Relaxed surfaces of CrFeP (Pnma)

Miller indices refer to the conventional cell with roughly a = 5.8 Å, b = 3.6 Å, c = 6.7 Å. A slab's termination, or an adsorbate's site, needn't be the most stable one. Unless it was free, the lattice is the bulk crystal's, which may come from another functional.

A (210) slab with H added as an adsorbate (16 Cr, 16 Fe, 1 H and 16 P atoms, net moment 0.4 μB), relaxed in RPBE with the first 24 atoms held:
49
Lattice="6.6183 0 0 0 9.2711 0 0 0 22.4243" pbc="T T F"
P 2.475 2.202 5.899
P 0.834 6.838 5.898
Cr 1.18 4.374 6.245
Cr 2.129 9.01 6.244
Fe 0.418 1.674 6.521
Fe 2.891 6.309 6.521
Fe 3.707 3.93 6.647
Fe 6.22 8.566 6.646
Cr 4.439 1.283 7.064
P 5.786 3.405 7.12
Cr 5.488 5.919 7.064
P 4.142 8.041 7.119
P 0.817 0.314 8.216
P 2.492 4.949 8.217
Cr 2.149 2.436 8.376
Cr 1.16 7.072 8.376
Fe 0.405 4.465 8.746
Fe 2.904 9.101 8.745
Fe 6.194 2.009 8.905
Fe 3.734 6.645 8.905
Cr 4.466 4.014 9.229
Cr 5.461 8.649 9.229
P 4.116 1.55 9.499
P 5.811 6.186 9.499
P 0.808 3.083 10.421
P 2.504 7.719 10.434
Cr 1.156 0.619 10.683
Cr 2.15 5.252 10.687
Fe 2.883 2.622 11.015
Fe 0.424 7.262 11.022
Fe 3.719 0.168 11.187
Fe 6.213 4.801 11.173
Cr 5.467 2.184 11.55
Cr 4.471 6.838 11.559
P 4.126 4.321 11.694
P 5.808 8.955 11.729
P 2.466 1.248 12.789
P 0.829 5.856 12.796
Cr 1.13 3.359 12.855
Cr 2.173 7.998 12.881
Fe 0.397 0.728 13.291
Fe 2.907 5.335 13.265
Fe 3.727 2.968 13.393
Fe 6.201 7.581 13.434
Cr 4.47 0.269 13.686
Cr 5.428 4.904 13.66
P 5.784 2.453 14.009
P 4.144 7.056 14.02
H 0.782 8.539 14.153

A (210) slab (16 Cr, 16 Fe and 16 P atoms), relaxed in RPBE with the first 24 atoms held:
48
Lattice="6.6183 0 0 0 9.2711 0 0 0 22.4243" pbc="T T F"
P 2.475 2.202 5.899
P 0.834 6.838 5.898
Cr 1.18 4.374 6.245
Cr 2.129 9.01 6.244
Fe 0.418 1.674 6.521
Fe 2.891 6.309 6.521
Fe 3.707 3.93 6.647
Fe 6.22 8.566 6.646
Cr 4.439 1.283 7.064
P 5.786 3.405 7.12
Cr 5.488 5.919 7.064
P 4.142 8.041 7.119
P 0.817 0.314 8.216
P 2.492 4.949 8.217
Cr 2.149 2.436 8.376
Cr 1.16 7.072 8.376
Fe 0.405 4.465 8.746
Fe 2.904 9.101 8.745
Fe 6.194 2.009 8.905
Fe 3.734 6.645 8.905
Cr 4.466 4.014 9.229
Cr 5.461 8.649 9.229
P 4.116 1.55 9.499
P 5.811 6.186 9.499
P 0.807 3.085 10.425
P 2.502 7.72 10.426
Cr 1.157 0.621 10.694
Cr 2.152 5.258 10.696
Fe 2.883 2.625 11.019
Fe 0.424 7.262 11.018
Fe 3.714 0.17 11.179
Fe 6.213 4.806 11.179
Cr 5.458 2.199 11.548
Cr 4.47 6.834 11.551
P 4.125 4.321 11.706
P 5.802 8.957 11.709
P 2.475 1.229 12.805
P 0.831 5.866 12.805
Cr 1.13 3.352 12.859
Cr 2.179 7.987 12.861
Fe 0.397 0.704 13.28
Fe 2.91 5.34 13.279
Fe 3.727 2.96 13.401
Fe 6.199 7.597 13.404
Cr 4.489 0.261 13.68
Cr 5.436 4.897 13.678
P 5.784 2.433 14.025
P 4.143 7.068 14.026
